Relaxed structures: SrPt2In2

Films of SrPt2In2 were cut with (010) or (110) faces. Each has the bulk's composition, and bare surfaces. Indices refer to the conventional cell of the ordered crystal (C2/m). The in-plane lattice was held at the bulk's, and all atoms relaxed.

SrPt2In2 (C2/m), relaxed in PBEsol:
{"group": "C2/m", "cell": {"a": 10.49, "b": 4.42, "c": 5.281, "beta": 107.38}, "sites": [["In", "4i", 0.151, 0.5, 0.5826], ["Pt", "4i", 0.2343, 0.5, 0.144], ["Sr", "2a", 0, 0, 0]]}

SrPt2In2 (C2/m), relaxed in r2SCAN+SOC:
{"group": "C2/m", "cell": {"a": 10.603, "b": 4.46, "c": 5.288, "beta": 107.32}, "sites": [["In", "4i", 0.152, 0.5, 0.5835], ["Pt", "4i", 0.2354, 0.5, 0.1445], ["Sr", "2a", 0, 0, 0]]}

The (010) surface of SrPt2In2 (C2/m), 8.8 Å film, relaxed in r2SCAN:
20
Lattice="10.3131 -0.009 0 -1.1046 5.194 0 0 0 19.6218" pbc="T T F"
In 8.229 2.29 6.42
In 0.979 2.895 6.42
Pt 2.25 0.395 6.577
Sr 4.604 2.593 6.607
Pt 6.959 4.79 6.577
Sr 0 0 8.647
In 6.62 0.325 8.727
Pt 2.32 2.163 8.706
Pt 6.889 3.022 8.706
In 2.589 4.86 8.727
Pt 2.284 0.43 10.916
In 8.298 2.258 10.895
In 0.911 2.927 10.895
Pt 6.924 4.755 10.916
Sr 4.604 2.593 10.974
Sr 0 0 13.015
Pt 2.355 2.198 13.045
Pt 6.854 2.987 13.045
In 6.688 0.294 13.202
In 2.52 4.891 13.202

The (010) surface of SrPt2In2 (C2/m), 8.8 Å film, relaxed in PBEsol:
20
Lattice="10.238 -0.0164 0 -1.1003 5.1667 0 0 0 19.6218" pbc="T T F"
In 8.175 2.257 6.449
In 0.962 2.893 6.449
Pt 2.208 0.406 6.604
Pt 6.93 4.744 6.604
Sr 4.569 2.575 6.65
Sr 0 0 8.667
In 6.564 0.326 8.73
Pt 2.31 2.141 8.719
Pt 6.828 3.009 8.719
In 2.574 4.825 8.73
Pt 2.259 0.434 10.903
In 8.243 2.233 10.892
In 0.895 2.917 10.892
Pt 6.879 4.716 10.903
Sr 4.569 2.575 10.955
Sr 0 0 12.971
Pt 2.361 2.169 13.017
Pt 6.777 2.981 13.017
In 6.632 0.301 13.173
In 2.506 4.849 13.173

The (010) surface of SrPt2In2 (C2/m), 8.8 Å film, relaxed in r2SCAN+SOC:
20
Lattice="10.3441 0.0145 0 -1.0961 5.1733 0 0 0 19.6218" pbc="T T F"
In 8.263 2.294 6.422
In 0.985 2.894 6.422
Pt 2.267 0.406 6.59
Sr 4.624 2.594 6.607
Pt 6.981 4.781 6.59
Sr 0 0 8.649
In 6.632 0.349 8.736
Pt 2.33 2.146 8.705
Pt 6.918 3.041 8.705
In 2.616 4.839 8.736
Pt 2.294 0.448 10.917
In 8.336 2.259 10.886
In 0.912 2.928 10.886
Pt 6.954 4.74 10.917
Sr 4.624 2.594 10.973
Sr 0 0 13.015
Pt 2.357 2.187 13.032
Pt 6.891 3 13.032
In 6.705 0.314 13.199
In 2.543 4.873 13.199

The (110) surface of SrPt2In2 (C2/m), 12.1 Å film, relaxed in r2SCAN:
15
Lattice="5.3101 0.005 0 -1.5833 5.5133 0 0 0 23.9027" pbc="T T F"
In 2.746 0.554 6.413
Pt 0.135 1.027 6.862
Sr 3.887 3.695 7.888
Pt 3.694 0.671 8.957
In 1.123 1.445 9.328
In 1.048 4.231 10.538
Pt 3.758 4.961 10.856
Sr 3.724 1.937 11.951
Pt 2.105 4.426 13.046
In -0.494 5.151 13.364
In 1.013 2.423 14.574
Pt 3.753 3.202 14.946
Sr 3.56 0.179 16.015
Pt 2.002 2.841 17.041
In -0.609 3.315 17.49

The (110) surface of SrPt2In2 (C2/m), 12.1 Å film, relaxed in PBEsol:
15
Lattice="5.2826 0.0064 0 -1.5736 5.4693 0 0 0 23.9027" pbc="T T F"
In 2.707 0.56 6.454
Pt 0.11 1.008 6.902
Sr 3.865 3.662 7.934
Pt 3.679 0.665 8.987
In 1.12 1.436 9.356
In 1.032 4.184 10.552
Pt 3.728 4.914 10.862
Sr 3.705 1.922 11.951
Pt 2.108 4.4 13.041
In -0.479 5.124 13.351
In 1.007 2.402 14.546
Pt 3.73 3.18 14.915
Sr 3.544 0.183 15.968
Pt 2.017 2.83 17.001
In -0.58 3.279 17.449

The (110) surface of SrPt2In2 (C2/m), 12.1 Å film, relaxed in r2SCAN+SOC:
15
Lattice="5.2881 0.0014 0 -1.5805 5.5304 0 0 0 23.9027" pbc="T T F"
In 2.717 0.548 6.417
Pt 0.116 1.012 6.869
Sr 3.867 3.687 7.889
Pt 3.686 0.652 8.959
In 1.122 1.438 9.333
In 1.031 4.231 10.538
Pt 3.727 4.972 10.861
Sr 3.707 1.94 11.951
Pt 2.106 4.438 13.042
In -0.486 5.178 13.365
In 1.004 2.44 14.57
Pt 3.727 3.228 14.944
Sr 3.546 0.192 16.014
Pt 2.01 2.866 17.033
In -0.591 3.33 17.486
